Relaxed crystal structures

DyScPtCu (Pmc21), relaxed in r2SCAN:
{"group": "Pmc2_1", "cell": {"a": 4.326, "b": 5.413, "c": 6.787}, "sites": [["Dy", "2a", 0, 0.1135, 0], ["Sc", "2b", 0.5, 0.3973, 0.3647], ["Pt", "2a", 0, 0.3947, 0.6426], ["Cu", "2b", 0.5, 0.1153, 0.7159]]}

Pt3Cu4Zn (Immm), relaxed in r2SCAN:
{"group": "Immm", "cell": {"a": 3.673, "b": 3.872, "c": 14.854}, "sites": [["Pt", "2a", 0, 0, 0], ["Pt", "4j", 0.5, 0, 0.3689], ["Cu", "4i", 0, 0, 0.249], ["Cu", "4j", 0.5, 0, 0.1322], ["Zn", "2c", 0.5, 0.5, 0]]}

ScPt2Cu (P4/mmm), relaxed in r2SCAN:
{"group": "P4/mmm", "cell": {"a": 4.022, "c": 3.724}, "sites": [["Sc", "1a", 0, 0, 0], ["Pt", "2e", 0, 0.5, 0.5], ["Cu", "1c", 0.5, 0.5, 0]]}

Pr2Pt5Cu5 (Pmmm), relaxed in r2SCAN:
{"group": "Pmmm", "cell": {"a": 4.058, "b": 5.474, "c": 9.056}, "sites": [["Pr", "1a", 0, 0, 0], ["Pr", "1g", 0, 0.5, 0.5], ["Pt", "1d", 0.5, 0, 0.5], ["Pt", "4v", 0.5, 0.2505, 0.2407], ["Cu", "1f", 0.5, 0.5, 0], ["Cu", "2q", 0, 0, 0.3305], ["Cu", "2r", 0, 0.5, 0.1555]]}

Pt6Cu5As (Immm), relaxed in r2SCAN:
{"group": "Immm", "cell": {"a": 3.987, "b": 6.989, "c": 11.845}, "sites": [["Pt", "4g", 0, 0.2642, 0], ["Pt", "8l", 0, 0.239, 0.335], ["Cu", "2b", 0, 0.5, 0.5], ["Cu", "4i", 0, 0, 0.1599], ["Cu", "4j", 0.5, 0, 0.3141], ["As", "2c", 0.5, 0.5, 0]]}

Pt6Cu5As (C2/m), relaxed in r2SCAN:
{"group": "C2/m", "cell": {"a": 8.559, "b": 8.319, "c": 4.795, "beta": 100.58}, "sites": [["As", "2a", 0, 0, 0], ["Cu", "4g", 0, 0.3468, 0], ["Cu", "2d", 0, 0.5, 0.5], ["Cu", "4h", 0, 0.187, 0.5], ["Pt", "4i", 0.2427, 0, 0.7423], ["Pt", "8j", 0.2547, 0.3332, 0.7523]]}
